Relaxed structures: amorphous B40Mo38W12Co10

A learned potential made each cell by melting and quenching, and DFT then relaxed it at 0 K.

A cell of the glass, with its volume free (40 B, 10 Co, 38 Mo and 12 W atoms), relaxed in r2SCAN:
100
Lattice="10.4226 0 0 0 10.4226 0 0 0 10.4226" pbc="T T T"
Mo 5.126 9.598 0.001
W 5.74 4.742 0.052
B 10.072 2.444 0.335
Mo 9.522 5.597 0.307
B 7.457 9.546 0.414
B 0.668 3.987 0.513
Mo 2.602 8.792 0.503
B 6.796 0.992 0.584
B 7.75 4.342 0.671
B 0.267 9.375 0.703
Mo 2.154 5.976 0.806
Co 3.311 0.865 1.01
Mo 9.096 0.699 1.267
B 3.88 4.727 1.353
B 5.274 1.049 1.604
W 8.899 8.321 1.605
B 6.539 8.369 1.574
Mo 4.784 6.926 1.67
B 0.727 7.918 1.762
W 7.403 5.994 2.048
Mo 1.301 2.42 2.054
Mo 6.725 2.763 2.109
W 9.193 3.48 2.151
Co 6.84 10.289 2.247
B 5.381 4.682 2.395
Mo 4.005 2.733 2.499
W 1.329 10.19 2.514
W 0.331 5.658 2.594
W 4.353 9.61 2.674
Mo 2.42 7.658 3.103
B 8.686 9.861 3.222
Mo 3.467 5.205 3.577
B 7.805 0.914 3.704
Mo 6.805 8.203 3.849
B 4.564 7.459 3.945
Mo 10.144 8.08 3.943
B 5.643 3.737 4.046
Co 5.859 5.869 4.035
Mo 10.013 1.272 4.108
Co 1.762 3.407 4.077
B 10.226 3.793 4.12
Mo 5.549 1.237 4.251
Mo 8.701 5.615 4.371
Mo 2.483 1.094 4.643
W 8.038 3.009 4.826
B 1.175 9.668 4.776
Mo 1.169 5.723 4.99
B 3.187 6.987 5.062
B 1.648 7.984 5.189
Mo 3.736 9.256 5.208
Co 8.338 9.735 5.198
B 7.058 6.689 5.416
B 8.639 7.592 5.432
B 7.4 0.99 5.476
Mo 3.906 3.215 5.492
B 0.623 0.536 5.907
B 3.412 5.444 5.877
B 4.305 0.982 6.195
Mo 6.48 4.705 6.24
Mo 0.115 3.614 6.36
W 5.066 7.131 6.438
B 8.681 4.721 6.468
B 1.89 9.817 6.496
Mo 10.268 8.857 6.575
Mo 6.007 9.862 6.558
B 2.074 4.775 6.8
Co 9.904 6.237 6.919
Mo 9.116 1.238 7.035
Mo 6.165 2.113 7.072
Mo 2.277 7.084 7.11
B 8.186 3.275 7.25
B 8.291 9.652 7.218
W 7.628 7.564 7.389
Mo 1.411 1.258 7.786
Co 3.589 2.025 7.81
B 2.016 3.424 7.866
Mo 4.09 4.599 7.886
W 3.701 9.215 7.987
B 4.934 0.583 8.337
B 6.039 5.781 8.336
B 0.428 7.529 8.262
B 6.213 3.903 8.434
B 5.746 8.384 8.396
Mo 8.199 5.107 8.61
Co 1.422 9.245 8.621
Mo 1.1 5.335 8.843
Mo 7.168 0.176 8.908
B 9.29 7.004 8.886
Co 0.138 3.045 8.997
Mo 9.315 9.354 9.22
Mo 4.235 6.937 9.341
B 2.054 7.378 9.295
B 3.381 0.666 9.433
B 9.534 1.232 9.363
Mo 7.87 2.695 9.704
Mo 5.171 2.151 9.881
W 7.014 7.387 9.991
Mo 2.762 3.312 10.186
Co 0.324 7.598 10.223
Mo 1.133 0.775 10.263

A cell of the glass, with its volume free (40 B, 10 Co, 38 Mo and 12 W atoms), relaxed in r2SCAN:
100
Lattice="10.4121 0 0 0 10.4121 0 0 0 10.4121" pbc="T T T"
Mo 8.751 2.734 0.229
Mo 6.792 8.284 0.169
B 0.999 7.058 0.255
B 4.842 7.106 0.446
Mo 4.45 9.683 0.487
B 0.535 2.558 0.601
Co 2.059 3.814 0.736
B 9.841 6.723 1.12
B 2.211 10.01 1.07
Co 6.63 4.147 1.238
B 6.416 6.226 1.285
W 2.942 7.818 1.44
Mo 8.748 0.049 1.511
Mo 4.21 5.175 1.733
Mo 0.448 8.708 1.652
Mo 5.153 1.805 1.886
B 7.378 2.019 1.927
B 3.133 2.768 1.977
B 8.323 3.477 2.223
Co 10.322 3.696 2.155
Co 6.29 9.884 2.206
W 1.163 1.224 2.313
W 1.288 5.941 2.366
Mo 8.26 8.081 2.385
W 5.398 7.629 2.723
B 6.206 5.419 2.904
W 8.521 5.56 2.855
Mo 3.743 9.929 3.154
B 3.084 1.702 3.426
B 3.308 6.727 3.437
B 6.904 0.968 3.462
Mo 9.184 1.82 3.587
B 2.927 5.013 3.592
Co 10.073 9.766 3.631
Co 4.075 3.424 3.68
Mo 6.676 3.351 3.787
B 8.17 10.172 3.942
Mo 1.822 8.448 4.043
B 0.047 5.346 4.095
Mo 1.358 3.487 4.18
B 9.568 3.903 4.281
Co 10.054 7.293 4.322
B 7.889 7.189 4.53
B 7.027 5.616 4.592
W 4.828 5.53 4.719
Mo 6.281 9.23 4.699
Mo 4.95 1.372 4.822
Mo 1.585 0.747 5.007
Co 4.122 7.888 5.025
B 3.079 2.469 5.114
B 9.635 0.316 5.309
B 8.273 3.293 5.286
Mo 1.983 6.165 5.357
B 3.022 4.191 5.508
B 0.291 9.223 5.492
B 4.14 9.892 5.534
Co 8.646 8.8 5.707
Mo 7.573 1.142 5.783
B 4.639 3.41 5.847
Mo 9.071 5.464 5.906
W 10.078 2.533 6.237
Mo 6.465 6.968 6.439
B 5.59 0.147 6.518
Mo 6.716 4.142 6.624
B 5.014 8.84 6.678
W 2.424 9.023 6.698
Mo 0.321 7.53 7.019
B 1.265 1.228 7.066
Mo 3.007 2.453 7.336
W 3.944 5.052 7.43
B 8.505 7.461 7.392
Mo 1.027 4.907 7.531
W 10.094 10.211 7.527
B 2.501 6.925 7.734
Mo 5.613 2.14 7.848
Mo 7.087 9.424 7.819
B 7.734 5.709 7.906
Mo 8.255 1.745 8.309
Co 8.981 4.133 8.276
B 9.577 6.063 8.253
B 1.939 0.466 8.415
Mo 4.248 10.373 8.358
B 7.248 7.286 8.638
Mo 4.549 7.81 8.593
Mo 0.558 2.483 8.747
B 2.364 3.866 9.043
B 7.176 3.767 9.226
Mo 5.756 5.628 9.26
Mo 1.939 8.788 9.4
B 8.65 10.076 9.36
Mo 9.484 7.992 9.577
W 2.79 5.991 9.878
B 4.901 1.425 10.035
Mo 4.357 3.578 9.989
Mo 0.188 0.338 10.204
Mo 6.779 0.442 10.213
B 6.358 2.549 10.227
Mo 0.2 5.023 10.174
W 2.734 1.43 10.341
Mo 8.194 5.738 10.274

A cell of the glass, with its volume free (40 B, 10 Co, 38 Mo and 12 W atoms), relaxed in r2SCAN:
100
Lattice="10.4351 0 0 0 10.4351 0 0 0 10.4351" pbc="T T T"
Mo 9.32 5.988 0.14
B 3.556 9.28 0.142
Mo 5.621 8.476 0.188
Mo 8.064 1.781 0.378
B 4.661 4.229 0.366
Mo 4.382 0.875 0.538
B 1.81 1.695 0.623
Mo 8.143 9.233 0.804
B 8.108 4.04 0.9
B 7.44 7.152 1.219
W 5.626 5.983 1.327
Mo 3.234 7.463 1.34
Mo 10.301 3.532 1.441
Mo 0.231 8.507 1.522
Mo 10.314 0.831 1.607
W 6.14 3.271 1.654
Mo 1.028 5.877 1.847
Mo 2.411 10.179 2.088
B 8.752 7.546 2.243
Mo 6.512 0.341 2.29
B 8.324 3.018 2.33
W 3.473 4.647 2.327
Co 1.942 2.354 2.521
Mo 8.098 5.36 2.65
B 8.369 1.323 2.831
Mo 4.292 2.102 2.996
B 1.714 7.917 2.971
B 4.48 6.746 3.141
B 4.532 10.188 3.138
Mo 6.476 8.06 3.254
B 1.335 4.109 3.395
Mo 9.031 9.64 3.434
B 0.929 0.707 3.53
B 10.176 4.792 3.49
Co 3.584 8.55 3.696
Mo 9.972 2.393 3.981
Mo 10.051 6.979 4.039
Mo 7.026 2.744 4.118
Mo 5.616 5.013 4.133
B 5.474 0.786 4.245
Mo 2.473 6.21 4.212
Co 1.072 9.27 4.245
Mo 2.853 0.695 4.72
B 8.054 8.31 4.918
W 2.958 3.515 4.972
Co 8.188 5.11 5.132
B 7.037 6.836 5.137
Mo 7.371 0.313 5.211
B 0.522 0.678 5.23
Co 4.893 7.237 5.21
B 8.823 3.353 5.607
Mo 0.462 4.508 5.62
Co 4.889 9.843 5.567
Co 4.931 2.022 5.72
B 0.637 8.046 5.657
B 1.391 2.088 5.895
B 4.878 4.122 6.01
W 2.804 8.46 6.069
B 1.211 6.542 6.18
Mo 9.576 9.45 6.328
B 3.046 1.961 6.713
Mo 3.263 5.626 6.725
W 9.278 6.783 6.67
Mo 6.668 8.475 6.727
Mo 9.628 1.71 6.815
W 6.9 3.265 6.755
W 6.146 5.769 7.031
B 6.006 0.347 7.108
B 4.48 7.542 7.225
Mo 1.716 0.144 7.256
B 7.472 1.263 7.262
B 0.941 8.008 7.327
B 4.521 1.351 7.508
Mo 1.581 3.368 7.728
Mo 9.092 4.402 7.808
Co 4.373 3.466 7.868
B 8.389 8.312 7.884
B 10.243 0.014 8.389
Mo 1.02 5.872 8.424
W 4.478 9.772 8.449
B 8.088 2.343 8.591
B 5.465 7.725 8.571
W 7.965 10.23 8.695
Mo 2.705 7.87 8.817
Co 3.067 1.613 8.855
Co 6.086 1.659 8.853
Mo 10.114 8.294 9.103
W 7.395 6.933 9.246
W 4.348 5.811 9.283
Mo 0.059 1.993 9.396
Mo 6.721 4.159 9.507
B 0.196 4.224 9.623
B 4.672 2.838 9.814
B 8.986 3.698 9.913
Mo 1.682 10.174 9.938
B 9.792 10.289 10.113
Mo 2.475 3.744 10.248
B 2.369 6.023 10.343
B 6.417 0.174 10.366
B 1.041 7.134 10.411

A cell of the glass, with its volume free (40 B, 10 Co, 38 Mo and 12 W atoms), relaxed in r2SCAN:
100
Lattice="10.4206 0 0 0 10.4206 0 0 0 10.4206" pbc="T T T"
Mo 0.033 6.544 0.09
Mo 4.177 4.478 0.23
Mo 6.75 9.025 0.268
Mo 2.629 6.853 0.443
Mo 0.106 0.748 0.455
Mo 1.961 2.659 0.729
B 8.664 5.224 0.717
B 1.06 8.94 0.671
Co 4.145 9.166 0.788
B 5.994 3.544 0.903
B 1.214 4.837 0.867
Mo 9.231 8.774 1.04
Mo 4.181 1.427 1.054
B 6.386 1.888 1.229
Mo 8.267 0.667 1.738
B 8.853 6.699 1.703
Mo 7.953 3.355 1.945
Mo 6.74 5.749 1.945
B 4.375 5.999 2.048
Co 5.914 0.049 2.227
W 2.099 10.312 2.323
Mo 2.479 4.675 2.598
Mo 0.653 7.69 2.561
B 7.548 9.223 2.628
Mo 10.17 5.149 2.686
B 4.163 9.706 2.722
Mo 0.247 2.234 2.775
B 2.785 2.175 2.792
W 5.659 7.989 2.836
Mo 5.057 3.705 2.924
B 6.585 1.77 3.088
Mo 3.106 7.597 3.212
B 8.476 1.791 3.561
B 8.091 4.887 3.679
Mo 8.337 7.478 3.735
Mo 9.75 10.011 3.682
B 9.208 3.548 4.031
W 4.409 1.149 4.122
B 1.488 5.974 4.149
B 3.064 3.126 4.214
B 1.464 9.122 4.201
W 7.16 0.108 4.613
W 6.433 5.883 4.729
Mo 1.693 0.879 4.801
B 4.717 7.281 4.779
W 7.08 3.144 4.874
W 3.638 5.3 4.894
Mo 0.92 3.916 4.975
B 4.577 3.217 5.118
Mo 0.171 7.398 5.213
Co 8.975 5.316 5.425
W 9.48 1.777 5.454
Co 6.305 8.4 5.685
Mo 3.349 8.778 5.759
B 0.85 9.427 5.87
B 5.409 4.389 6.044
Co 2.997 2.456 6.117
B 8.036 7.059 6.1
B 5.205 10.147 6.091
B 3.665 0.575 6.273
Mo 8.909 9.364 6.44
B 7.748 1.069 6.601
B 0.903 2.231 6.567
Mo 5.592 1.923 6.664
B 0.366 0.417 6.795
Mo 1.978 5.969 6.803
W 4.767 6.587 6.99
B 7.946 2.751 7.067
B 1.778 3.691 7.116
B 1.391 8.137 7.214
Mo 7.134 4.808 7.34
B 5.14 8.871 7.381
Co 2.151 10.197 7.417
Mo 9.98 3.991 7.47
Mo 3.991 3.981 7.766
Mo 9.616 6.756 7.804
Mo 6.884 7.589 8.118
Mo 9.398 1.394 8.218
Mo 6.881 10.245 8.219
W 4.288 0.392 8.625
Mo 1.589 1.96 8.606
Mo 3.267 8.231 8.64
B 1.306 7.106 8.717
B 8.169 3.357 8.78
B 5.498 5.358 8.84
B 3.693 5.951 8.917
Mo 0.292 9.256 8.955
Mo 1.677 4.781 9.116
B 8.595 8.607 9.097
Mo 5.799 2.576 9.22
B 8.806 5.158 9.208
B 3.544 2.528 9.546
B 8.687 10.281 9.767
Co 6.986 4.661 10.014
Co 7.925 1.787 10.107
Co 8.004 6.875 10.174
Co 2.333 10.303 10.161
B 6.048 0.631 10.328
W 9.929 3.514 10.381
W 5.307 6.964 10.418

A cell of the glass, with its volume free (40 B, 10 Co, 38 Mo and 12 W atoms), relaxed in r2SCAN:
100
Lattice="10.4394 0 0 0 10.4394 0 0 0 10.4394" pbc="T T T"
Co 6.162 5.892 0.081
Mo 8.902 1.822 0.259
W 10.001 7.46 0.417
W 0.42 10.06 0.522
B 9.811 5.162 0.587
B 8.153 6.124 0.838
Co 4.504 1.732 1.047
B 0.742 1.777 1.066
Mo 1.481 5.74 1.24
Mo 7.8 4.02 1.406
W 3.909 7.01 1.498
Mo 6.035 8.499 1.461
B 8.157 7.594 1.636
Mo 4.847 4.26 1.688
Mo 8.397 9.793 1.698
B 6.131 2.507 1.813
B 5.921 0.469 1.906
W 2.407 3.189 1.922
B 9.991 0.971 2.13
Co 1.55 8.413 2.103
Mo 3.844 9.81 2.056
Mo 10.1 3.248 2.457
Co 9.494 5.849 2.49
B 0.031 9.658 2.749
W 7.757 1.552 2.81
B 3.052 5.275 2.791
Mo 6.858 6.149 2.838
B 0.626 6.91 3.02
Mo 1.743 0.783 3.094
B 7.642 8.24 3.127
B 4.631 5.781 3.402
B 2.89 8.335 3.554
Mo 4.794 1.641 3.686
Co 1.175 4.929 3.807
Co 4.792 7.733 3.76
B 9.13 8.953 3.843
Mo 6.622 3.674 3.93
W 6.173 9.802 3.963
B 9.717 7.108 4.126
B 1.827 2.911 4.157
Mo 9.747 0.653 4.394
B 8.764 2.796 4.401
Mo 3.733 3.999 4.46
B 0.044 3.254 4.608
Mo 0.931 8.595 4.638
Mo 8.957 4.996 4.872
Mo 2.954 6.464 5.123
B 8.119 9.819 5.111
B 1.041 1.87 5.247
W 7.775 7.637 5.315
Mo 3.692 9.556 5.269
W 5.831 5.692 5.405
Mo 7.245 1.395 5.517
B 5.504 8.041 5.609
B 5.388 2.864 5.744
B 5.112 0.771 5.795
Mo 3.115 1.875 6.075
W 0.215 6.622 6.182
Mo 1.303 4.07 6.37
Mo 1.151 0.074 6.515
W 9.577 2.424 6.511
B 8.116 5.863 6.776
Mo 6.381 9.62 6.927
Mo 9.103 9.853 7.03
W 7.175 3.804 7.065
B 3.984 6.603 7.119
B 4.461 8.293 7.095
Mo 4.248 4.292 7.332
B 9.479 4.617 7.271
B 2.35 5.859 7.288
Mo 2.212 8.111 7.365
Co 5.436 1.766 7.542
Co 8.855 7.407 7.772
Mo 6.16 6.805 7.852
Mo 7.82 1.31 8.245
B 2.115 2.82 8.222
Mo 3.806 10.22 8.192
B 3.599 2.053 8.279
B 2.181 4.537 8.51
B 9.071 3.234 8.603
B 6.143 4.82 8.737
B 1.609 9.993 8.734
Mo 0.126 1.321 8.774
Mo 0.601 6.102 8.819
B 5.453 8.821 8.827
Co 10.407 8.856 8.78
Mo 8.412 5.26 9.228
Mo 3.528 6.14 9.335
B 4.641 1.523 9.509
B 8.808 10.172 9.689
Co 3.4 3.402 9.841
Mo 7.664 8.128 9.774
Mo 6.361 3.016 9.863
B 4.889 4.561 9.861
Mo 6.302 0.145 9.996
Mo 0.74 3.568 10.028
B 5.271 7.524 9.959
W 2.234 8.315 10.104
Mo 2.514 1.042 10.266
B 4.376 8.992 10.288

A cell of the glass, with its volume free (40 B, 10 Co, 38 Mo and 12 W atoms), relaxed in r2SCAN:
100
Lattice="10.4389 0 0 0 10.4389 0 0 0 10.4389" pbc="T T T"
B 2.472 0.83 0.334
Co 3.724 6.178 0.253
B 4.882 3.099 0.513
W 2.643 3.275 0.599
Co 6.028 9.145 0.612
Co 0.503 10.301 0.652
B 7.008 0.633 0.763
W 1.276 5.629 0.844
Mo 9.036 1.887 0.914
B 4.157 8.264 0.964
B 7.596 5.72 1.084
B 4.686 4.644 1.151
Mo 4.768 1.011 1.265
B 0.308 3.44 1.266
Mo 0.098 7.872 1.438
Co 2.894 9.762 1.592
Mo 6.622 3.827 1.673
W 5.706 6.64 1.759
Mo 8.426 9.548 1.776
B 3.238 5.038 2.003
B 8.03 7.119 2.118
Mo 9.382 5.147 2.329
B 6.419 10.288 2.261
W 1.462 1.484 2.436
Co 4.014 3.156 2.585
Mo 2.889 7.098 2.633
B 0.052 9.879 2.693
Co 7.374 1.574 2.771
B 9.295 0.782 3.036
B 0.693 6.426 3.012
Co 9.762 2.719 3.123
Mo 4.811 8.969 3.132
Mo 1.482 4.247 3.241
B 6.979 7.908 3.33
B 5.568 0.646 3.549
Co 3.584 0.877 3.593
B 7.88 3.439 3.587
Mo 7.241 5.618 3.77
Mo 9.39 7.813 3.798
Mo 1.875 9.116 3.839
B 5.38 6.89 4.063
B 3.076 2.738 4.348
Mo 3.931 4.941 4.332
Mo 7.385 9.994 4.35
Mo 5.629 2.702 4.489
B 0.391 2.276 4.742
Mo 10.241 10.404 4.911
Mo 1.501 6.477 5.035
Mo 8.356 1.818 5.212
B 7.377 3.863 5.221
Mo 9.626 4.246 5.193
Mo 3.853 7.568 5.549
Mo 2.066 0.992 5.607
B 9.126 6.419 5.567
Mo 7.057 7.677 5.636
Mo 4.586 10.144 5.611
B 7.839 5.366 5.887
Mo 1.67 3.837 5.976
B 1.889 8.917 6.078
Mo 5.696 5.157 6.325
W 10.098 8.214 6.372
B 6.573 9.653 6.407
Mo 3.984 2.782 6.546
B 3.392 5.299 6.586
B 0.116 5.999 6.763
Co 8.446 10.039 6.933
W 10.277 1.778 7.066
B 3.226 9.027 7.331
Mo 7.782 3.606 7.415
B 3.411 0.47 7.45
W 6.038 1.041 7.484
B 6.154 6.875 7.495
Co 1.858 7.361 7.45
B 8.154 1.457 7.682
B 2.086 1.732 7.74
Mo 8.3 6.359 7.762
Mo 10.291 4.165 7.999
B 4.421 4.581 8.043
B 5.678 3.438 8.071
W 4.136 6.898 8.211
Mo 1.009 9.849 8.164
B 9.058 8.609 8.391
Mo 6.575 8.691 8.439
W 2.372 4.493 8.608
B 8.995 2.391 8.976
Mo 0.049 6.792 9.045
Mo 4.001 1.986 9.168
B 2.251 6.47 9.333
Mo 6.237 5.483 9.432
Mo 4.051 9.717 9.357
W 8.586 0.139 9.476
B 6.029 0.322 9.694
W 0.75 1.929 9.668
Mo 6.774 2.467 9.821
B 10.072 8.872 9.882
B 0.707 4.024 10.039
B 5.244 7.557 10.114
Mo 8.919 4.445 10.2
Mo 2.039 8.365 10.225
W 8.128 7.547 10.302
